Relaxed point defects in Hf5Al2C3 (R-3m)

Each is one defect in a periodic cell, named by the atoms that it adds and removes. Nearby atoms may have rearranged, and its site needn't be the most stable one. Unless it was free, the lattice is the bulk crystal's, which may come from another functional.

Ge in place of one C atom (Al18C26GeHf45), relaxed in r2SCAN:
90
Lattice="-3.2752 3.7819 16.9715 -8.1881 -4.7274 16.9715 -1.6376 -0.9455 33.943" pbc="T T T"
Hf -3.271 -1.888 7.234
Hf -1.637 0.939 7.233
C -1.638 -0.946 8.464
Al -3.185 -1.839 12.102
Al -1.638 0.843 12.102
Hf -4.909 -2.834 14.393
Hf -3.274 0.001 14.425
C -6.55 -3.782 15.57
C -4.915 -0.948 15.586
C -1.637 -0.945 15.603
C -3.273 1.894 15.59
Hf -8.186 -4.726 16.964
Hf -3.275 -1.891 16.972
Hf -4.913 0.945 16.972
C -4.914 -2.837 18.34
C -3.273 0.001 18.357
Hf -6.55 -3.782 19.517
Hf -4.914 -0.947 19.518
Hf -1.642 -0.948 19.55
Hf -3.277 1.893 19.527
Al -6.462 -1.942 21.841
Al -3.365 -1.943 21.841
Al -8.175 -4.72 21.88
Al -4.916 0.934 21.88
Hf -8.031 -1.036 24.1
Hf -1.794 -1.036 24.099
Hf -6.544 -3.778 24.214
Hf -4.914 -0.953 24.213
Hf -3.281 1.894 24.204
C -8.18 -2.85 25.457
C -4.912 -2.836 25.479
C -6.534 0 25.459
C -3.292 0 25.455
Hf -8.194 -4.731 26.701
Hf -6.545 -1.894 26.71
Hf -3.28 -1.893 26.709
Hf -4.912 0.953 26.701
Al -6.563 -3.789 29.035
Al -1.673 -0.966 29.049
Al -4.91 -0.934 29.034
Al -8.158 -0.969 29.05
Al -3.364 1.942 29.073
Hf -8.189 -4.728 31.397
Hf -9.826 -1.896 31.366
Hf -6.549 -1.893 31.387
Hf -3.277 -1.892 31.388
Hf -4.911 0.947 31.396
C -8.189 -2.834 32.561
C -4.913 -2.837 32.563
C -6.553 -0.001 32.558
C -3.272 0 32.561
Hf -9.824 -3.781 33.95
Hf -8.19 -0.947 33.936
Hf -4.913 -0.945 33.943
Hf -6.553 -3.783 33.95
C -8.188 -4.727 35.344
C -9.825 -1.893 35.325
C -6.552 -1.894 35.325
C -3.275 -1.891 35.323
C -4.911 0.948 35.329
Hf -8.188 -2.831 36.52
Hf -4.912 -2.836 36.498
Hf -6.552 -0.001 36.49
Hf -3.274 -0.003 36.499
Al -9.856 -3.759 38.836
Al -6.515 -3.762 38.837
Al -8.188 -0.843 38.813
Al -4.924 -0.942 38.852
Hf -8.188 -2.655 41.072
Hf -6.558 0.003 41.185
Ge -8.188 -4.727 42.429
C -9.834 -1.877 42.429
C -6.543 -1.877 42.431
C -4.921 0.931 42.427
Hf -8.188 -0.939 43.682
Hf -4.906 -0.949 43.673
Hf -9.983 -3.691 43.786
Hf -6.394 -3.692 43.787
Al -8.193 -2.799 46.022
Al -6.539 -0.003 46.006
Hf -9.83 -3.779 48.338
Hf -8.189 -0.943 48.359
C -9.824 -1.893 49.533
Hf -11.461 -2.835 50.921
Hf -8.19 -2.838 50.908
C -9.827 -3.78 52.296
C -8.191 -0.946 52.296
Hf -9.821 -1.894 53.491
Al -11.458 -2.874 55.807
Hf -11.463 -3.018 60.757
